Relaxed structures from a DFT study of Al(CH3CH(CH2)CH3)F adsorbed on Al-terminated Al3Ta(110)

They can include metastable forms and reference structures, such as a clean host or a free molecule. Learned potentials proposed many of the starting structures, and made any amorphous part.

A slab (Al67C4FH9Ta18), relaxed in rev-vdW-DF2 with the first 48 atoms held:
99
Lattice="10.8783 0 0 -2.7196 12.8247 0 0 0 27.5" pbc="T T F"
Al 1.36 2.138 6
Al 4.079 2.138 6
Al 6.799 2.138 6
Al 9.518 2.138 6
Al -1.36 6.412 6
Al 1.36 6.412 6
Al 4.079 6.412 6
Al 6.799 6.412 6
Al -1.36 10.687 6
Al 1.36 10.687 6
Al 4.079 10.687 6
Al 6.799 10.687 6
Al 0 0 7.36
Ta 2.72 0 7.36
Al 5.439 0 7.36
Ta 8.159 0 7.36
Ta 0 4.275 7.36
Al 2.72 4.275 7.36
Ta 5.439 4.275 7.36
Al 8.159 4.275 7.36
Al 0 8.55 7.36
Ta 2.72 8.55 7.36
Al 5.439 8.55 7.36
Ta 8.159 8.55 7.36
Al 1.36 2.138 8.72
Al 4.079 2.138 8.72
Al 6.799 2.138 8.72
Al 9.518 2.138 8.72
Al -1.36 6.412 8.72
Al 1.36 6.412 8.72
Al 4.079 6.412 8.72
Al 6.799 6.412 8.72
Al -1.36 10.687 8.72
Al 1.36 10.687 8.72
Al 4.079 10.687 8.72
Al 6.799 10.687 8.72
Ta 0 0 10.079
Al 2.72 0 10.079
Ta 5.439 0 10.079
Al 8.159 0 10.079
Al 0 4.275 10.079
Ta 2.72 4.275 10.079
Al 5.439 4.275 10.079
Ta 8.159 4.275 10.079
Ta 0 8.55 10.079
Al 2.72 8.55 10.079
Ta 5.439 8.55 10.079
Al 8.159 8.55 10.079
Al 1.36 2.136 11.411
Al 4.078 2.136 11.412
Al 6.799 2.137 11.416
Al 9.516 2.136 11.417
Al -1.361 6.416 11.391
Al 1.362 6.411 11.408
Al 4.081 6.409 11.399
Al 6.802 6.41 11.428
Al -1.36 10.691 11.397
Al 1.364 10.691 11.412
Al 4.081 10.689 11.416
Al 6.799 10.683 11.419
Ta 2.724 0.007 12.786
Ta 8.158 0.001 12.787
Ta -0.002 4.273 12.78
Ta 5.429 4.28 12.792
Ta 8.17 8.541 12.824
Ta 2.725 8.552 12.78
Al 0 0.015 13.016
Al 5.443 0.003 13.013
Al 2.708 4.263 12.995
Al 8.151 4.284 13.027
Al 5.434 8.521 12.974
Al 0.026 8.562 12.97
Al -1.309 6.387 13.993
Al 1.364 6.411 14.046
Al 4.033 6.393 14.02
Al -1.329 10.726 14.016
Al 1.358 2.138 14.054
Al 4.082 2.145 14.05
Al 6.798 2.145 14.058
Al 9.514 2.141 14.057
Al 6.725 6.354 14.14
Al 1.374 10.692 14.053
Al 4.077 10.68 14.061
Al 6.778 10.723 14.056
Al 8.049 8.419 15.51
F 6.894 6.999 15.907
H 0.202 8.335 16.294
H -1.335 6.378 17.03
C 8.568 9.052 17.317
H -2.098 10.136 17.28
C 0.194 8.659 17.351
H 0.386 9.744 17.367
H 1.034 8.157 17.855
H 7.648 8.943 17.924
C -1.144 8.32 18.012
C -1.36 6.807 18.051
H 8.545 6.545 18.493
H -0.571 6.303 18.63
H -1.095 8.675 19.059

A slab (Al67C4FH9Ta18), relaxed in rev-vdW-DF2 with the first 48 atoms held:
99
Lattice="10.8783 0 0 -2.7196 12.8247 0 0 0 27.5" pbc="T T F"
Al 1.36 2.138 6
Al 4.079 2.138 6
Al 6.799 2.138 6
Al 9.518 2.138 6
Al -1.36 6.412 6
Al 1.36 6.412 6
Al 4.079 6.412 6
Al 6.799 6.412 6
Al -1.36 10.687 6
Al 1.36 10.687 6
Al 4.079 10.687 6
Al 6.799 10.687 6
Al 0 0 7.36
Ta 2.72 0 7.36
Al 5.439 0 7.36
Ta 8.159 0 7.36
Ta 0 4.275 7.36
Al 2.72 4.275 7.36
Ta 5.439 4.275 7.36
Al 8.159 4.275 7.36
Al 0 8.55 7.36
Ta 2.72 8.55 7.36
Al 5.439 8.55 7.36
Ta 8.159 8.55 7.36
Al 1.36 2.138 8.72
Al 4.079 2.138 8.72
Al 6.799 2.138 8.72
Al 9.518 2.138 8.72
Al -1.36 6.412 8.72
Al 1.36 6.412 8.72
Al 4.079 6.412 8.72
Al 6.799 6.412 8.72
Al -1.36 10.687 8.72
Al 1.36 10.687 8.72
Al 4.079 10.687 8.72
Al 6.799 10.687 8.72
Ta 0 0 10.079
Al 2.72 0 10.079
Ta 5.439 0 10.079
Al 8.159 0 10.079
Al 0 4.275 10.079
Ta 2.72 4.275 10.079
Al 5.439 4.275 10.079
Ta 8.159 4.275 10.079
Ta 0 8.55 10.079
Al 2.72 8.55 10.079
Ta 5.439 8.55 10.079
Al 8.159 8.55 10.079
Al 1.363 2.141 11.408
Al 4.081 2.139 11.416
Al 6.799 2.133 11.415
Al 9.519 2.141 11.394
Al -1.36 6.412 11.411
Al 1.358 6.411 11.411
Al 4.079 6.412 11.414
Al 6.797 6.412 11.417
Al -1.359 10.686 11.411
Al 1.361 10.683 11.398
Al 4.082 10.685 11.426
Al 6.797 10.692 11.398
Ta 2.725 0.002 12.781
Ta 0.005 4.279 12.784
Ta 5.438 4.277 12.786
Ta 8.155 8.546 12.781
Ta 2.708 8.553 12.789
Ta 5.448 12.818 12.836
Al 0.025 0.013 12.973
Al 2.724 4.281 13.01
Al 8.159 4.292 13.014
Al -0.013 8.537 12.996
Al 5.433 8.555 13.022
Al 2.713 12.795 12.98
Al 1.377 2.147 14.041
Al 6.775 2.179 14.046
Al 9.547 2.178 14.014
Al 1.36 6.417 14.049
Al 1.309 10.665 14.018
Al 6.849 10.66 14.008
Al 4.076 2.132 14.06
Al 4.076 6.42 14.056
Al 6.795 6.415 14.057
Al 9.517 6.41 14.056
Al 3.999 10.61 14.135
Al -1.358 10.687 14.053
Al 5.264 12.669 15.51
F 4.157 11.231 15.918
H 0.088 0.098 16.342
H 9.6 2.209 16.484
C 8.41 0.587 17.29
C 0.054 0.714 17.258
H 0.937 1.373 17.252
C 9.632 1.511 17.36
H 7.501 1.134 17.606
H 5.803 12.583 18.015
H 0.151 0.032 18.12
C 9.627 2.399 18.607
H -0.382 3.075 18.622
H 8.715 3.013 18.653
H 9.662 1.778 19.517

A slab (Al67C4FH9Ta18), relaxed in rev-vdW-DF2 with the first 48 atoms held:
99
Lattice="10.8783 0 0 -2.7196 12.8247 0 0 0 27.5" pbc="T T F"
Al 1.36 2.138 6
Al 4.079 2.138 6
Al 6.799 2.138 6
Al 9.518 2.138 6
Al -1.36 6.412 6
Al 1.36 6.412 6
Al 4.079 6.412 6
Al 6.799 6.412 6
Al -1.36 10.687 6
Al 1.36 10.687 6
Al 4.079 10.687 6
Al 6.799 10.687 6
Al 0 0 7.36
Ta 2.72 0 7.36
Al 5.439 0 7.36
Ta 8.159 0 7.36
Ta 0 4.275 7.36
Al 2.72 4.275 7.36
Ta 5.439 4.275 7.36
Al 8.159 4.275 7.36
Al 0 8.55 7.36
Ta 2.72 8.55 7.36
Al 5.439 8.55 7.36
Ta 8.159 8.55 7.36
Al 1.36 2.138 8.72
Al 4.079 2.138 8.72
Al 6.799 2.138 8.72
Al 9.518 2.138 8.72
Al -1.36 6.412 8.72
Al 1.36 6.412 8.72
Al 4.079 6.412 8.72
Al 6.799 6.412 8.72
Al -1.36 10.687 8.72
Al 1.36 10.687 8.72
Al 4.079 10.687 8.72
Al 6.799 10.687 8.72
Ta 0 0 10.079
Al 2.72 0 10.079
Ta 5.439 0 10.079
Al 8.159 0 10.079
Al 0 4.275 10.079
Ta 2.72 4.275 10.079
Al 5.439 4.275 10.079
Ta 8.159 4.275 10.079
Ta 0 8.55 10.079
Al 2.72 8.55 10.079
Ta 5.439 8.55 10.079
Al 8.159 8.55 10.079
Al 1.361 2.133 11.395
Al 4.077 2.14 11.43
Al 6.797 2.142 11.4
Al 9.516 2.139 11.41
Al -1.36 6.413 11.413
Al 1.361 6.413 11.418
Al 4.079 6.412 11.416
Al 6.799 6.413 11.412
Al -1.36 10.683 11.391
Al 1.36 10.69 11.408
Al 4.078 10.686 11.416
Al 6.795 10.684 11.414
Ta 2.709 0.003 12.818
Ta 0.001 4.277 12.78
Ta 5.448 4.268 12.795
Ta 2.72 8.549 12.787
Ta 8.154 8.542 12.784
Ta 5.434 12.823 12.783
Al 5.445 0.03 12.973
Al 2.727 4.264 13.03
Al 8.169 4.286 12.998
Al -0.001 8.537 13.017
Al 5.435 8.546 13.013
Al 8.133 12.815 12.971
Al 1.306 2.168 14.001
Al 6.842 2.156 14.023
Al -1.396 10.65 14.004
Al 1.383 10.66 14.034
Al 9.512 2.137 14.053
Al 4.15 2.186 14.148
Al -1.358 6.414 14.058
Al 1.362 6.411 14.059
Al 4.079 6.406 14.057
Al 6.795 6.405 14.051
Al 4.082 10.692 14.058
Al 6.784 10.681 14.056
Al 2.766 0.142 15.503
F 3.964 1.52 15.914
H 0.088 9.851 16.552
H -1.787 12.246 17.144
H 1.953 11.531 17.167
C -0.716 12.494 17.271
H -1.408 9.808 17.516
C -0.323 9.993 17.57
H 2.03 0.621 17.835
C -0.016 11.395 18.098
H 0.125 9.217 18.209
C 1.495 11.629 18.171
H 1.733 12.636 18.546
H 1.989 10.892 18.823
H -0.41 11.446 19.132

A slab (Al67C4FH9Ta18), relaxed in rev-vdW-DF2 with the first 48 atoms held:
99
Lattice="10.8783 0 0 -2.7196 12.8247 0 0 0 27.5" pbc="T T F"
Al 1.36 2.138 6
Al 4.079 2.138 6
Al 6.799 2.138 6
Al 9.518 2.138 6
Al -1.36 6.412 6
Al 1.36 6.412 6
Al 4.079 6.412 6
Al 6.799 6.412 6
Al -1.36 10.687 6
Al 1.36 10.687 6
Al 4.079 10.687 6
Al 6.799 10.687 6
Al 0 0 7.36
Ta 2.72 0 7.36
Al 5.439 0 7.36
Ta 8.159 0 7.36
Ta 0 4.275 7.36
Al 2.72 4.275 7.36
Ta 5.439 4.275 7.36
Al 8.159 4.275 7.36
Al 0 8.55 7.36
Ta 2.72 8.55 7.36
Al 5.439 8.55 7.36
Ta 8.159 8.55 7.36
Al 1.36 2.138 8.72
Al 4.079 2.138 8.72
Al 6.799 2.138 8.72
Al 9.518 2.138 8.72
Al -1.36 6.412 8.72
Al 1.36 6.412 8.72
Al 4.079 6.412 8.72
Al 6.799 6.412 8.72
Al -1.36 10.687 8.72
Al 1.36 10.687 8.72
Al 4.079 10.687 8.72
Al 6.799 10.687 8.72
Ta 0 0 10.079
Al 2.72 0 10.079
Ta 5.439 0 10.079
Al 8.159 0 10.079
Al 0 4.275 10.079
Ta 2.72 4.275 10.079
Al 5.439 4.275 10.079
Ta 8.159 4.275 10.079
Ta 0 8.55 10.079
Al 2.72 8.55 10.079
Ta 5.439 8.55 10.079
Al 8.159 8.55 10.079
Al 1.359 2.139 11.411
Al 4.082 2.139 11.417
Al 6.799 2.138 11.416
Al 9.52 2.139 11.412
Al 1.36 6.409 11.397
Al 4.079 6.417 11.419
Al 6.797 6.411 11.416
Al 9.515 6.408 11.413
Al -1.362 10.689 11.408
Al 1.361 10.684 11.391
Al 4.077 10.69 11.428
Al 6.797 10.691 11.399
Ta 2.722 0.002 12.78
Ta -0.004 4.268 12.786
Ta 5.44 4.274 12.787
Ta 8.153 8.548 12.78
Ta 2.708 8.559 12.823
Ta 5.449 12.819 12.792
Al 0.011 0.012 12.994
Al 2.72 4.261 13.016
Al 8.155 4.272 13.014
Al -0.026 8.537 12.97
Al 5.444 8.578 12.973
Al 2.728 12.816 13.027
Al 1.328 6.374 14.017
Al -1.365 10.689 14.045
Al 1.31 10.714 13.992
Al 6.846 10.707 14.02
Al 1.362 2.137 14.054
Al 4.084 2.134 14.057
Al 6.8 2.13 14.058
Al 9.516 2.13 14.05
Al 4.1 6.377 14.057
Al 6.801 6.42 14.061
Al 9.504 6.409 14.054
Al 4.154 10.745 14.141
Al 2.824 8.683 15.509
F 3.989 10.095 15.905
H -0.202 8.851 16.294
H 1.387 10.769 17.03
H 2.037 6.988 17.276
C 2.285 8.064 17.315
H -0.435 7.457 17.376
C -0.205 8.534 17.354
H 3.208 8.14 17.922
H -1.028 9.069 17.854
C 1.143 8.832 18.011
C 1.406 10.339 18.05
H 2.39 10.571 18.485
H 0.637 10.865 18.635
H 1.086 8.479 19.059

A slab (Al67C4FH9Ta18), relaxed in rev-vdW-DF2 with the first 48 atoms held:
99
Lattice="10.8783 0 0 -2.7196 12.8247 0 0 0 27.5" pbc="T T F"
Al 1.36 2.138 6
Al 4.079 2.138 6
Al 6.799 2.138 6
Al 9.518 2.138 6
Al -1.36 6.412 6
Al 1.36 6.412 6
Al 4.079 6.412 6
Al 6.799 6.412 6
Al -1.36 10.687 6
Al 1.36 10.687 6
Al 4.079 10.687 6
Al 6.799 10.687 6
Al 0 0 7.36
Ta 2.72 0 7.36
Al 5.439 0 7.36
Ta 8.159 0 7.36
Ta 0 4.275 7.36
Al 2.72 4.275 7.36
Ta 5.439 4.275 7.36
Al 8.159 4.275 7.36
Al 0 8.55 7.36
Ta 2.72 8.55 7.36
Al 5.439 8.55 7.36
Ta 8.159 8.55 7.36
Al 1.36 2.138 8.72
Al 4.079 2.138 8.72
Al 6.799 2.138 8.72
Al 9.518 2.138 8.72
Al -1.36 6.412 8.72
Al 1.36 6.412 8.72
Al 4.079 6.412 8.72
Al 6.799 6.412 8.72
Al -1.36 10.687 8.72
Al 1.36 10.687 8.72
Al 4.079 10.687 8.72
Al 6.799 10.687 8.72
Ta 0 0 10.079
Al 2.72 0 10.079
Ta 5.439 0 10.079
Al 8.159 0 10.079
Al 0 4.275 10.079
Ta 2.72 4.275 10.079
Al 5.439 4.275 10.079
Ta 8.159 4.275 10.079
Ta 0 8.55 10.079
Al 2.72 8.55 10.079
Ta 5.439 8.55 10.079
Al 8.159 8.55 10.079
Al 1.36 2.135 11.413
Al 4.078 2.141 11.416
Al 6.802 2.138 11.414
Al 9.519 2.133 11.411
Al 1.362 6.416 11.387
Al 4.078 6.409 11.43
Al 6.796 6.409 11.401
Al 9.515 6.412 11.408
Al -1.363 10.691 11.415
Al 1.358 10.692 11.394
Al 4.078 10.684 11.419
Al 6.798 10.688 11.416
Ta 2.715 0.006 12.784
Ta 8.159 0.004 12.787
Ta 0.002 4.268 12.783
Ta 5.449 4.285 12.793
Ta 2.708 8.542 12.82
Ta 8.154 8.551 12.782
Al 5.438 0.017 13.017
Al 10.876 0.001 13.011
Al 2.729 4.283 13.029
Al 8.167 4.264 12.996
Al 5.444 8.523 12.975
Al -0.025 8.562 12.975
Al 1.31 6.382 13.983
Al 6.843 6.395 14.023
Al 9.514 6.411 14.046
Al 1.329 10.727 14.012
Al 1.363 2.141 14.053
Al 4.082 2.147 14.059
Al 6.797 2.146 14.055
Al 9.517 2.136 14.052
Al 4.149 6.361 14.148
Al -1.375 10.692 14.058
Al 4.101 10.724 14.055
Al 6.799 10.682 14.062
Al 2.813 8.418 15.498
F 3.965 7.028 15.93
H -0.008 8.598 16.279
H 1.046 6.41 16.998
H 1.935 10.139 17.145
C 1.935 9.032 17.159
C 0.482 8.517 17.274
H -0.57 6.645 17.7
C 0.457 7.043 17.686
H -0.373 10.417 17.927
H 2.509 8.739 18.057
C -0.345 9.363 18.246
H -1.383 9 18.31
H 0.887 6.918 18.693
H 0.092 9.329 19.257
